Relaxed structures from a DFT study of As on N's site next to As on N's site in GaN (P63mc)

They can include metastable forms and reference structures, such as a clean host or a free molecule. Learned potentials proposed many of the starting structures, and made any amorphous part.

A periodic cell (As2Ga150N148, charge +2), relaxed in DD-r2SCAN (18.4% exact exchange):
300
Lattice="15.8551 0 0 -7.9275 13.7309 0 0 0 15.4707" pbc="T T T"
Ga -0.003 1.789 0.001
Ga 3.173 1.789 0.001
Ga 1.585 4.402 0.012
Ga -1.603 4.519 0
Ga 4.773 4.519 0
Ga -3.149 7.314 0.009
Ga 6.319 7.314 0.009
Ga -3.201 12.851 0.001
Ga 6.371 12.851 0.001
Ga -0.052 12.953 0.005
Ga 3.222 12.953 0.005
Ga 0.026 6.98 0.14
Ga 3.144 6.98 0.14
Ga -1.744 10.236 0.113
Ga 4.914 10.236 0.113
Ga 1.585 10.678 0.435
N 0 1.808 1.943
N 3.17 1.808 1.943
N 6.334 1.836 1.941
N 9.512 1.846 1.94
N 12.691 1.836 1.941
N -1.583 4.562 1.945
N 4.753 4.562 1.945
N 7.923 4.583 1.941
N 11.102 4.583 1.941
N 9.512 7.324 1.939
N -4.752 10.062 1.937
N 7.922 10.062 1.937
N -6.343 12.8 1.94
N -3.168 12.811 1.944
N 6.338 12.811 1.944
N 1.585 4.533 1.957
N -3.16 7.321 1.95
N 0.008 7.265 2.036
N 3.162 7.265 2.036
N 6.33 7.321 1.95
N -1.593 10.082 1.996
N 4.763 10.082 1.996
N 0.003 12.834 1.958
N 3.167 12.834 1.958
N 1.585 10.159 2.196
Ga 1.585 0.899 2.583
Ga 4.757 0.914 2.587
Ga 14.268 0.914 2.587
Ga 7.923 0.954 2.587
Ga 11.102 0.954 2.587
Ga -0.008 3.631 2.591
Ga 3.178 3.631 2.591
Ga 6.346 3.662 2.585
Ga 9.512 3.678 2.58
Ga 12.679 3.662 2.585
Ga -1.611 6.374 2.625
Ga 4.781 6.374 2.625
Ga 7.93 6.408 2.579
Ga 11.095 6.408 2.579
Ga -3.19 9.139 2.608
Ga -0.019 9.125 2.625
Ga 3.189 9.125 2.625
Ga 6.36 9.139 2.608
Ga 9.512 9.149 2.578
Ga -4.757 11.895 2.581
Ga -1.585 11.931 2.621
Ga 4.755 11.931 2.621
Ga 7.927 11.895 2.581
Ga 1.585 6.337 2.668
Ga 1.585 12.031 2.752
N 1.585 0.906 4.523
N 4.759 0.912 4.524
N 7.927 0.931 4.524
N 11.098 0.931 4.524
N 14.265 0.912 4.524
N -0.005 3.647 4.527
N 3.175 3.647 4.527
N 6.345 3.663 4.523
N 9.512 3.669 4.521
N 12.68 3.663 4.523
N -1.598 6.394 4.549
N 4.768 6.394 4.549
N 7.93 6.409 4.519
N 11.095 6.409 4.519
N -3.175 9.151 4.535
N 6.345 9.151 4.535
N 9.512 9.153 4.517
N -4.757 11.896 4.519
N -1.584 11.908 4.544
N 4.754 11.908 4.544
N 7.927 11.896 4.519
N 1.585 6.382 4.579
N -0.008 9.143 4.552
N 3.177 9.143 4.552
N 1.585 11.942 4.633
Ga 0 1.818 5.162
Ga 3.17 1.818 5.162
Ga 6.337 1.838 5.163
Ga 9.512 1.846 5.164
Ga 12.687 1.838 5.163
Ga 1.585 4.54 5.174
Ga -1.589 4.56 5.168
Ga 4.758 4.56 5.168
Ga 7.928 4.58 5.16
Ga 11.097 4.58 5.16
Ga -3.183 7.317 5.167
Ga -0.011 7.305 5.173
Ga 3.18 7.305 5.173
Ga 6.353 7.317 5.167
Ga 9.512 7.323 5.158
Ga -4.764 10.07 5.161
Ga -1.595 10.072 5.168
Ga 1.585 10.07 5.168
Ga 4.765 10.072 5.168
Ga 7.934 10.07 5.161
Ga -6.343 12.81 5.159
Ga -3.183 12.818 5.165
Ga 6.353 12.818 5.165
Ga -0.025 12.852 5.196
Ga 3.195 12.852 5.196
N 0 1.822 7.101
N 3.169 1.822 7.101
N 6.338 1.835 7.103
N 9.512 1.839 7.104
N 12.687 1.835 7.103
N -1.586 4.565 7.103
N 1.585 4.55 7.103
N 4.756 4.565 7.103
N 7.927 4.58 7.101
N 11.098 4.58 7.101
N -3.179 7.32 7.1
N -0.007 7.312 7.105
N 3.177 7.312 7.105
N 6.349 7.32 7.1
N 9.512 7.324 7.101
N -4.764 10.071 7.098
N -1.597 10.076 7.104
N 1.585 10.075 7.111
N 4.766 10.076 7.104
N 7.934 10.071 7.098
N -6.343 12.81 7.099
N -3.181 12.818 7.1
N -0.017 12.84 7.113
N 3.187 12.84 7.113
N 6.351 12.818 7.1
Ga 1.585 0.908 7.734
Ga 4.755 0.916 7.735
Ga 7.924 0.936 7.745
Ga 11.101 0.936 7.745
Ga 14.27 0.916 7.735
Ga -0.004 3.648 7.737
Ga 3.174 3.648 7.737
Ga 6.344 3.663 7.738
Ga 9.512 3.67 7.736
Ga 12.681 3.663 7.738
Ga -1.601 6.394 7.72
Ga 1.585 6.383 7.698
Ga 4.771 6.394 7.72
Ga 7.932 6.407 7.738
Ga 11.093 6.407 7.738
Ga -3.186 9.149 7.72
Ga -0.014 9.146 7.704
Ga 3.184 9.146 7.704
Ga 6.356 9.149 7.72
Ga 9.512 9.152 7.737
Ga -4.761 11.899 7.736
Ga -1.596 11.914 7.725
Ga 1.585 11.936 7.689
Ga 4.765 11.914 7.725
Ga 7.931 11.899 7.736
N 1.585 6.371 9.629
N 1.585 11.962 9.616
N 1.585 0.908 9.677
N 4.757 0.916 9.677
N 7.926 0.935 9.684
N 11.099 0.935 9.684
N 14.268 0.916 9.677
N -0.005 3.65 9.678
N 3.175 3.65 9.678
N 6.345 3.664 9.679
N 9.512 3.672 9.679
N 12.68 3.664 9.679
N -1.605 6.391 9.656
N 4.775 6.391 9.656
N 7.928 6.411 9.682
N 11.096 6.411 9.682
N -3.191 9.145 9.66
N -0.019 9.143 9.652
N 3.189 9.143 9.652
N 6.361 9.145 9.66
N 9.512 9.153 9.682
N -4.757 11.897 9.68
N -1.589 11.922 9.661
N 4.758 11.922 9.661
N 7.927 11.897 9.68
Ga 1.585 10.125 10.119
Ga 0 7.272 10.222
Ga 3.17 7.272 10.222
Ga -1.625 10.091 10.229
Ga 4.795 10.091 10.229
Ga 0.001 1.822 10.308
Ga 3.169 1.822 10.308
Ga 6.336 1.838 10.309
Ga 9.512 1.847 10.312
Ga 12.688 1.838 10.309
Ga -1.588 4.567 10.307
Ga 1.585 4.552 10.3
Ga 4.758 4.567 10.307
Ga 7.927 4.582 10.311
Ga 11.098 4.582 10.311
Ga -3.172 7.319 10.305
Ga 6.342 7.319 10.305
Ga 9.512 7.322 10.313
Ga -4.763 10.068 10.309
Ga 7.932 10.068 10.309
Ga -6.343 12.811 10.31
Ga -3.178 12.822 10.307
Ga -0.004 12.836 10.293
Ga 3.174 12.836 10.293
Ga 6.348 12.822 10.307
N 1.585 10.167 12.028
N 1.585 4.547 12.245
N 0.012 7.275 12.163
N 3.158 7.275 12.163
N -1.617 10.098 12.177
N 4.787 10.098 12.177
N -0.005 12.836 12.248
N 3.175 12.836 12.248
N 0.002 1.815 12.251
N 3.168 1.815 12.251
N 6.334 1.84 12.252
N 9.512 1.85 12.257
N 12.691 1.84 12.252
N -1.58 4.572 12.254
N 4.75 4.572 12.254
N 7.923 4.588 12.256
N 11.102 4.588 12.256
N -3.156 7.327 12.26
N 6.325 7.327 12.26
N 9.512 7.323 12.26
N -4.752 10.064 12.26
N 7.922 10.064 12.26
N -6.343 12.804 12.256
N -3.173 12.816 12.254
N 6.343 12.816 12.254
Ga 0.017 9.17 12.457
Ga 3.153 9.17 12.457
Ga 1.585 11.932 12.846
Ga 1.585 0.903 12.885
Ga 4.756 0.917 12.88
Ga 7.924 0.944 12.877
Ga 11.101 0.944 12.877
Ga 14.268 0.917 12.88
Ga -0.003 3.64 12.881
Ga 3.173 3.64 12.881
Ga 6.342 3.668 12.881
Ga 9.512 3.682 12.887
Ga 12.683 3.668 12.881
Ga -1.571 6.4 12.874
Ga 1.585 6.369 12.867
Ga 4.741 6.4 12.874
Ga 7.921 6.415 12.888
Ga 11.104 6.415 12.888
Ga -3.158 9.157 12.867
Ga 6.328 9.157 12.867
Ga 9.512 9.151 12.879
Ga -4.756 11.897 12.882
Ga -1.585 11.913 12.863
Ga 4.755 11.913 12.863
Ga 7.926 11.897 12.882
N 1.585 0.889 14.833
N 4.764 0.919 14.828
N 14.261 0.919 14.828
N 7.914 0.998 14.823
N 11.111 0.998 14.823
N -0.027 3.598 14.83
N 3.196 3.598 14.83
N 6.355 3.669 14.825
N 9.512 3.702 14.831
N 12.67 3.669 14.825
N 1.585 6.184 14.837
N -1.593 6.35 14.835
N 4.763 6.35 14.835
N 7.913 6.431 14.836
N 11.111 6.431 14.836
As 0.332 9.097 14.752
As 2.838 9.097 14.752
N -3.127 9.163 14.833
N 6.297 9.163 14.833
N 9.512 9.152 14.829
N -4.752 11.891 14.833
N 7.921 11.891 14.833
N -1.592 11.962 14.829
N 4.762 11.962 14.829
N 1.585 12.157 14.816
Ga 6.327 1.862 15.469
Ga 9.512 1.883 15.465
Ga 12.698 1.862 15.469
Ga 7.925 4.597 15.467
Ga 11.1 4.597 15.467
Ga 9.512 7.321 15.468
Ga -4.77 10.067 15.468
Ga 7.94 10.067 15.468
Ga -6.343 12.799 15.469

A periodic cell (As2Ga150N148, charge +1, net moment 1 μB), relaxed in DD-r2SCAN (18.4% exact exchange):
300
Lattice="15.8551 0 0 -7.9275 13.7309 0 0 0 15.4707" pbc="T T T"
Ga -0.001 1.803 0.002
Ga 3.171 1.803 0.002
Ga 6.333 1.848 -0.001
Ga 12.691 1.848 -0.001
Ga 1.585 4.429 0.009
Ga -1.61 4.518 0.001
Ga 4.78 4.518 0.001
Ga -3.16 7.318 0.004
Ga 6.33 7.318 0.004
Ga -4.794 10.073 0.002
Ga 7.963 10.073 0.002
Ga -6.343 12.812 0
Ga -3.209 12.86 0.003
Ga -0.047 12.91 0.007
Ga 3.217 12.91 0.007
Ga 6.378 12.86 0.003
Ga 0.018 7.01 0.126
Ga 3.152 7.01 0.126
Ga -1.8 10.221 0.109
Ga 4.97 10.221 0.109
Ga 1.585 10.516 0.32
N 0.001 1.817 1.946
N 3.169 1.817 1.945
N 6.335 1.834 1.943
N 9.512 1.841 1.941
N 12.689 1.834 1.943
N -1.588 4.561 1.947
N 4.757 4.561 1.947
N 7.925 4.579 1.942
N 11.1 4.579 1.942
N 9.512 7.324 1.941
N -4.762 10.069 1.945
N 7.932 10.069 1.945
N -6.343 12.81 1.943
N -3.177 12.82 1.948
N 6.346 12.82 1.948
N 1.585 4.54 1.956
N -3.166 7.323 1.95
N 0.005 7.265 2.033
N 3.165 7.265 2.033
N 6.336 7.323 1.95
N -1.622 10.092 2.012
N 4.792 10.092 2.012
N -0.005 12.832 1.959
N 3.174 12.832 1.959
N 1.585 10.142 2.148
Ga 1.585 0.907 2.584
Ga 4.755 0.918 2.587
Ga 7.923 0.942 2.585
Ga 11.102 0.942 2.585
Ga 14.27 0.918 2.587
Ga -0.008 3.64 2.59
Ga 3.177 3.64 2.59
Ga 6.347 3.659 2.585
Ga 9.512 3.671 2.579
Ga 12.678 3.659 2.585
Ga -1.612 6.378 2.617
Ga 4.781 6.378 2.617
Ga 7.931 6.406 2.577
Ga 11.094 6.406 2.577
Ga -3.199 9.143 2.612
Ga -0.025 9.137 2.601
Ga 3.195 9.137 2.601
Ga 6.369 9.143 2.612
Ga 9.512 9.15 2.584
Ga -4.76 11.9 2.583
Ga -1.593 11.932 2.618
Ga 4.763 11.932 2.618
Ga 7.93 11.9 2.583
Ga 1.585 6.349 2.659
Ga 1.585 11.996 2.699
N 1.585 0.911 4.525
N 4.758 0.916 4.526
N 7.927 0.93 4.524
N 11.098 0.93 4.524
N 14.267 0.916 4.526
N -0.005 3.652 4.528
N 3.175 3.652 4.528
N 6.345 3.661 4.525
N 9.512 3.666 4.522
N 12.679 3.661 4.525
N -1.601 6.395 4.546
N 4.77 6.395 4.546
N 7.932 6.406 4.519
N 11.093 6.406 4.519
N -3.182 9.149 4.541
N -0.01 9.146 4.539
N 3.18 9.146 4.539
N 6.352 9.149 4.541
N 9.512 9.152 4.523
N -4.758 11.899 4.523
N -1.587 11.912 4.546
N 4.757 11.912 4.546
N 7.928 11.899 4.523
N 1.585 6.386 4.575
N 1.585 11.935 4.6
Ga 0 1.823 5.163
Ga 3.17 1.823 5.163
Ga 6.339 1.836 5.163
Ga 9.512 1.841 5.163
Ga 12.685 1.836 5.163
Ga 1.585 4.547 5.171
Ga -1.59 4.563 5.166
Ga 4.759 4.563 5.166
Ga 7.929 4.578 5.159
Ga 11.096 4.578 5.159
Ga -3.184 7.316 5.166
Ga -0.012 7.311 5.163
Ga 3.181 7.311 5.163
Ga 6.354 7.316 5.166
Ga 9.512 7.321 5.159
Ga -4.766 10.072 5.163
Ga -1.596 10.072 5.159
Ga 1.585 10.07 5.15
Ga 4.765 10.072 5.159
Ga 7.935 10.072 5.163
Ga -6.343 12.814 5.16
Ga -3.182 12.821 5.165
Ga -0.017 12.844 5.182
Ga 3.187 12.844 5.182
Ga 6.352 12.821 5.165
N 0 1.825 7.103
N 3.17 1.825 7.103
N 6.339 1.833 7.104
N 9.512 1.836 7.104
N 12.685 1.833 7.104
N -1.587 4.565 7.102
N 1.585 4.553 7.101
N 4.757 4.565 7.102
N 7.927 4.578 7.102
N 11.097 4.578 7.102
N -3.181 7.318 7.099
N -0.009 7.313 7.097
N 3.179 7.313 7.097
N 6.351 7.318 7.099
N 9.512 7.323 7.102
N -4.765 10.073 7.1
N -1.597 10.076 7.098
N 1.585 10.074 7.098
N 4.767 10.075 7.098
N 7.935 10.073 7.1
N -6.343 12.814 7.101
N -3.182 12.82 7.101
N -0.013 12.836 7.105
N 3.183 12.836 7.105
N 6.351 12.82 7.101
Ga 1.585 0.912 7.736
Ga 4.755 0.917 7.737
Ga 7.925 0.93 7.744
Ga 11.099 0.93 7.744
Ga 14.27 0.917 7.737
Ga -0.004 3.651 7.738
Ga 3.173 3.652 7.738
Ga 6.344 3.661 7.738
Ga 9.512 3.666 7.738
Ga 12.68 3.661 7.738
Ga -1.6 6.396 7.719
Ga 1.585 6.388 7.694
Ga 4.77 6.396 7.719
Ga 7.932 6.406 7.74
Ga 11.093 6.406 7.74
Ga -3.186 9.149 7.717
Ga -0.013 9.148 7.698
Ga 3.182 9.148 7.698
Ga 6.355 9.149 7.717
Ga 9.512 9.152 7.738
Ga -4.761 11.901 7.737
Ga -1.594 11.913 7.719
Ga 1.585 11.929 7.69
Ga 4.763 11.913 7.719
Ga 7.93 11.901 7.737
N 1.585 6.376 9.624
N -0.02 9.144 9.644
N 3.189 9.144 9.644
N 1.585 11.952 9.618
N 1.585 0.911 9.678
N 4.756 0.918 9.678
N 7.926 0.928 9.683
N 11.098 0.928 9.683
N 14.269 0.918 9.678
N -0.005 3.654 9.678
N 3.174 3.654 9.678
N 6.345 3.661 9.68
N 9.512 3.667 9.681
N 12.679 3.661 9.68
N -1.606 6.391 9.654
N 4.776 6.391 9.654
N 7.929 6.408 9.683
N 11.096 6.408 9.683
N -3.194 9.144 9.654
N 6.363 9.144 9.654
N 9.512 9.151 9.68
N -4.758 11.899 9.679
N -1.59 11.922 9.654
N 4.759 11.922 9.654
N 7.927 11.899 9.679
Ga 1.585 10.115 10.137
Ga -0.001 7.277 10.224
Ga 3.17 7.277 10.224
Ga -1.626 10.09 10.229
Ga 4.796 10.09 10.229
Ga 0.001 1.825 10.31
Ga 3.169 1.825 10.31
Ga 6.339 1.834 10.311
Ga 9.512 1.84 10.315
Ga 12.686 1.834 10.311
Ga -1.589 4.569 10.309
Ga 1.585 4.559 10.303
Ga 4.759 4.569 10.309
Ga 7.928 4.579 10.314
Ga 11.097 4.579 10.314
Ga -3.172 7.321 10.307
Ga 6.342 7.321 10.307
Ga 9.512 7.322 10.315
Ga -4.763 10.069 10.308
Ga 7.932 10.069 10.308
Ga -6.343 12.814 10.312
Ga -3.177 12.821 10.308
Ga -0.004 12.827 10.298
Ga 3.173 12.827 10.298
Ga 6.346 12.821 10.308
N 1.585 10.149 12.044
N 1.585 4.555 12.246
N 0.008 7.272 12.158
N 3.161 7.272 12.158
N -1.631 10.099 12.162
N 4.8 10.099 12.162
N 0.001 1.821 12.252
N 3.168 1.821 12.252
N 6.338 1.834 12.253
N 9.512 1.839 12.259
N 12.687 1.834 12.253
N -1.584 4.571 12.253
N 4.754 4.571 12.253
N 7.925 4.583 12.258
N 11.099 4.583 12.258
N -3.16 7.326 12.259
N 6.329 7.326 12.259
N 9.512 7.322 12.26
N -4.759 10.069 12.254
N 7.929 10.069 12.254
N -6.343 12.811 12.256
N -3.176 12.819 12.252
N -0.006 12.824 12.251
N 3.176 12.824 12.251
N 6.346 12.819 12.252
Ga 0.009 9.167 12.494
Ga 3.16 9.167 12.494
Ga 1.585 0.909 12.886
Ga 4.755 0.918 12.883
Ga 7.924 0.929 12.883
Ga 11.101 0.929 12.883
Ga 14.27 0.918 12.883
Ga -0.003 3.647 12.883
Ga 3.173 3.647 12.883
Ga 6.343 3.663 12.884
Ga 9.512 3.672 12.89
Ga 12.682 3.663 12.884
Ga -1.573 6.401 12.879
Ga 1.585 6.384 12.87
Ga 4.743 6.401 12.879
Ga 7.922 6.412 12.891
Ga 11.103 6.412 12.891
Ga -3.168 9.16 12.873
Ga 6.337 9.16 12.873
Ga 9.512 9.153 12.88
Ga -4.758 11.899 12.885
Ga -1.591 11.905 12.874
Ga 1.585 11.914 12.864
Ga 4.761 11.905 12.874
Ga 7.928 11.899 12.885
N 1.585 0.902 14.834
N 4.755 0.93 14.829
N 14.269 0.93 14.829
N 7.916 0.971 14.828
N 11.109 0.971 14.829
N -0.024 3.611 14.831
N 3.193 3.611 14.831
N 6.36 3.656 14.828
N 9.512 3.684 14.834
N 12.665 3.656 14.828
N 1.585 6.212 14.834
N -1.609 6.336 14.837
N 4.779 6.336 14.837
N 7.921 6.417 14.837
N 11.104 6.417 14.837
As 0.085 9.128 14.776
As 3.085 9.128 14.776
N 9.512 9.147 14.827
N -3.21 9.16 14.832
N 6.38 9.16 14.832
N -4.762 11.9 14.835
N 7.931 11.9 14.835
N -1.623 11.972 14.834
N 4.793 11.972 14.834
N 1.585 12.111 14.827
Ga 9.512 1.861 15.466
Ga 7.928 4.586 15.467
Ga 11.097 4.586 15.467
Ga 9.512 7.319 15.467

A periodic cell (As2Ga150N148), relaxed in DD-r2SCAN (18.4% exact exchange):
300
Lattice="15.8551 0 0 -7.9275 13.7309 0 0 0 15.4707" pbc="T T T"
Ga 0 1.815 0.003
Ga 3.17 1.815 0.003
Ga 6.338 1.837 -0.001
Ga 12.687 1.837 -0.001
Ga -1.615 4.52 0.001
Ga 1.585 4.451 0.008
Ga 4.785 4.52 0.001
Ga -3.168 7.326 -0.001
Ga 6.338 7.326 -0.001
Ga -4.818 10.078 0.006
Ga 7.988 10.078 0.006
Ga -6.343 12.824 0.001
Ga -3.215 12.868 0.004
Ga -0.042 12.873 0.004
Ga 3.212 12.873 0.004
Ga 6.384 12.868 0.003
Ga 0.012 7.042 0.109
Ga 3.158 7.042 0.109
Ga -1.86 10.206 0.101
Ga 5.03 10.206 0.101
Ga 1.585 10.393 0.234
N 0.001 1.823 1.948
N 3.168 1.823 1.948
N 6.337 1.832 1.945
N 9.512 1.835 1.942
N 12.688 1.832 1.945
N -1.591 4.56 1.949
N 4.761 4.56 1.949
N 7.927 4.576 1.944
N 11.098 4.576 1.944
N -3.171 7.324 1.95
N 6.341 7.324 1.95
N 9.512 7.324 1.942
N -6.343 12.818 1.947
N 1.585 4.545 1.957
N 0.001 7.264 2.029
N 3.168 7.264 2.029
N -4.771 10.074 1.952
N -1.645 10.099 2.021
N 4.815 10.099 2.021
N 7.941 10.074 1.952
N -3.183 12.827 1.951
N -0.009 12.827 1.957
N 3.178 12.827 1.957
N 6.353 12.827 1.951
N 1.585 10.127 2.118
Ga 1.585 0.913 2.585
Ga 4.753 0.922 2.587
Ga 7.924 0.931 2.581
Ga 11.101 0.931 2.581
Ga 14.272 0.922 2.587
Ga -0.007 3.647 2.588
Ga 3.177 3.647 2.588
Ga 6.348 3.657 2.584
Ga 9.512 3.664 2.578
Ga 12.676 3.657 2.584
Ga -1.611 6.383 2.609
Ga 1.585 6.36 2.649
Ga 4.781 6.383 2.61
Ga 7.931 6.405 2.574
Ga 11.094 6.405 2.574
Ga -3.206 9.145 2.614
Ga -0.028 9.147 2.576
Ga 3.198 9.147 2.576
Ga 6.376 9.145 2.614
Ga 9.512 9.15 2.589
Ga -4.762 11.904 2.585
Ga -1.598 11.93 2.613
Ga 4.768 11.93 2.613
Ga 7.932 11.904 2.585
Ga 1.585 11.967 2.66
N 1.585 0.915 4.528
N 4.756 0.919 4.528
N 7.927 0.928 4.523
N 11.098 0.928 4.523
N 14.269 0.919 4.528
N -0.005 3.655 4.528
N 3.174 3.655 4.528
N 6.346 3.66 4.526
N 9.512 3.663 4.523
N 12.679 3.66 4.526
N -1.603 6.395 4.543
N 4.773 6.395 4.543
N 7.933 6.404 4.519
N 11.092 6.404 4.519
N -3.187 9.147 4.546
N -0.014 9.147 4.528
N 3.184 9.147 4.528
N 6.357 9.147 4.546
N 9.512 9.15 4.529
N -4.76 11.901 4.527
N -1.59 11.914 4.546
N 4.76 11.914 4.546
N 7.93 11.901 4.527
N 1.585 6.389 4.571
N 1.585 11.93 4.577
Ga 1.585 10.068 5.134
Ga 0 1.827 5.164
Ga 3.17 1.827 5.164
Ga 6.341 1.834 5.163
Ga 9.512 1.837 5.161
Ga 12.684 1.834 5.163
Ga -1.591 4.565 5.164
Ga 1.585 4.554 5.169
Ga 4.76 4.565 5.164
Ga 7.93 4.577 5.159
Ga 11.095 4.577 5.159
Ga -3.185 7.315 5.164
Ga -0.013 7.316 5.153
Ga 3.182 7.316 5.153
Ga 6.355 7.315 5.164
Ga 9.512 7.32 5.16
Ga -4.766 10.073 5.165
Ga -1.595 10.072 5.15
Ga 4.765 10.072 5.15
Ga 7.936 10.073 5.165
Ga -6.343 12.817 5.162
Ga -3.181 12.822 5.164
Ga -0.012 12.838 5.171
Ga 3.181 12.838 5.171
Ga 6.351 12.822 5.164
N 0 1.827 7.104
N 3.17 1.827 7.104
N 6.341 1.832 7.104
N 9.512 1.834 7.104
N 12.684 1.832 7.104
N -1.588 4.566 7.102
N 1.585 4.556 7.1
N 4.758 4.566 7.102
N 7.928 4.577 7.103
N 11.097 4.577 7.103
N -3.182 7.317 7.098
N -0.01 7.314 7.091
N 3.18 7.314 7.091
N 6.352 7.317 7.098
N 9.512 7.322 7.103
N -4.766 10.074 7.101
N -1.598 10.075 7.092
N 1.585 10.073 7.085
N 4.768 10.075 7.092
N 7.936 10.074 7.101
N -6.343 12.817 7.102
N -3.182 12.822 7.1
N -0.01 12.833 7.099
N 3.18 12.833 7.099
N 6.352 12.822 7.1
Ga 1.585 0.914 7.737
Ga 4.755 0.918 7.738
Ga 7.926 0.924 7.743
Ga 11.099 0.924 7.742
Ga 14.27 0.918 7.738
Ga -0.003 3.655 7.738
Ga 3.173 3.655 7.738
Ga 6.345 3.66 7.739
Ga 9.512 3.663 7.739
Ga 12.68 3.66 7.739
Ga -1.599 6.398 7.718
Ga 1.585 6.393 7.692
Ga 4.769 6.398 7.718
Ga 7.931 6.405 7.742
Ga 11.094 6.405 7.742
Ga -3.185 9.149 7.715
Ga -0.011 9.15 7.693
Ga 3.181 9.15 7.693
Ga 6.354 9.149 7.715
Ga 9.512 9.152 7.738
Ga -4.76 11.902 7.737
Ga -1.592 11.912 7.715
Ga 1.585 11.922 7.69
Ga 4.762 11.912 7.715
Ga 7.93 11.902 7.737
N 1.585 6.38 9.621
N -3.195 9.144 9.649
N -0.02 9.146 9.635
N 3.19 9.146 9.635
N 6.365 9.144 9.649
N -1.59 11.922 9.649
N 1.585 11.945 9.619
N 4.76 11.922 9.649
N 1.585 0.914 9.678
N 4.755 0.919 9.678
N 7.927 0.923 9.683
N 11.098 0.923 9.683
N 14.27 0.919 9.678
N -0.004 3.657 9.678
N 3.174 3.657 9.678
N 6.346 3.66 9.68
N 9.512 3.663 9.682
N 12.679 3.66 9.68
N -1.606 6.393 9.653
N 4.776 6.393 9.653
N 7.929 6.406 9.684
N 11.096 6.406 9.684
N 9.512 9.15 9.678
N -4.758 11.901 9.677
N 7.928 11.901 9.677
Ga -0.001 7.284 10.229
Ga 3.171 7.284 10.229
Ga -1.625 10.088 10.231
Ga 1.585 10.106 10.152
Ga 4.795 10.088 10.231
Ga 0 1.828 10.312
Ga 3.17 1.828 10.312
Ga 6.34 1.832 10.314
Ga 9.512 1.834 10.317
Ga 12.684 1.832 10.314
Ga -1.59 4.572 10.311
Ga 1.585 4.566 10.304
Ga 4.76 4.572 10.311
Ga 7.928 4.577 10.316
Ga 11.097 4.577 10.316
Ga -3.172 7.323 10.31
Ga 6.342 7.323 10.31
Ga 9.512 7.322 10.317
Ga -4.762 10.07 10.308
Ga 7.932 10.07 10.308
Ga -6.343 12.816 10.313
Ga -3.175 12.82 10.309
Ga -0.003 12.82 10.302
Ga 3.173 12.82 10.302
Ga 6.345 12.82 10.309
N 1.585 10.135 12.056
N 1.585 4.56 12.246
N 0.006 7.272 12.157
N 3.164 7.272 12.157
N -4.764 10.073 12.248
N -1.64 10.099 12.153
N 4.81 10.099 12.153
N 7.934 10.073 12.248
N 0.001 1.826 12.253
N 3.169 1.826 12.253
N 6.34 1.831 12.254
N 9.512 1.832 12.26
N 12.685 1.831 12.254
N -1.587 4.571 12.253
N 4.757 4.571 12.253
N 7.927 4.579 12.259
N 11.098 4.579 12.259
N -3.163 7.327 12.26
N 6.333 7.327 12.26
N 9.512 7.322 12.26
N -6.343 12.817 12.255
N -3.179 12.822 12.251
N -0.007 12.815 12.252
N 3.176 12.815 12.252
N 6.349 12.822 12.251
Ga 0.004 9.166 12.538
Ga 3.166 9.166 12.538
Ga 1.585 0.914 12.888
Ga 4.754 0.918 12.885
Ga 7.924 0.916 12.889
Ga 11.1 0.916 12.889
Ga 14.27 0.918 12.885
Ga -0.003 3.654 12.885
Ga 3.172 3.654 12.885
Ga 6.344 3.66 12.887
Ga 9.512 3.664 12.893
Ga 12.681 3.66 12.887
Ga -1.574 6.405 12.886
Ga 1.585 6.396 12.874
Ga 4.744 6.405 12.886
Ga 7.922 6.41 12.895
Ga 11.103 6.41 12.895
Ga -3.175 9.164 12.883
Ga 6.345 9.164 12.883
Ga 9.512 9.154 12.883
Ga -4.76 11.901 12.887
Ga -1.596 11.898 12.881
Ga 1.585 11.898 12.878
Ga 4.766 11.898 12.881
Ga 7.929 11.901 12.887
N 1.585 0.914 14.835
N 4.749 0.939 14.83
N 14.276 0.939 14.83
N 7.916 0.951 14.832
N 11.109 0.951 14.832
N -0.021 3.621 14.832
N 3.191 3.621 14.832
N 6.363 3.646 14.83
N 12.662 3.646 14.83
N 9.512 3.669 14.836
N 1.585 6.231 14.831
N -1.621 6.327 14.838
N 4.791 6.327 14.838
N 7.926 6.405 14.839
N 11.099 6.405 14.839
N 9.512 9.142 14.824
N -3.287 9.157 14.83
As -0.053 9.151 14.798
As 3.223 9.151 14.798
N 6.457 9.157 14.83
N -4.77 11.908 14.837
N 7.94 11.908 14.837
N -1.647 11.979 14.836
N 4.817 11.979 14.836
N 1.585 12.078 14.831
Ga 9.512 1.842 15.465
Ga 7.93 4.579 15.467
Ga 11.095 4.579 15.467
Ga 9.512 7.319 15.465
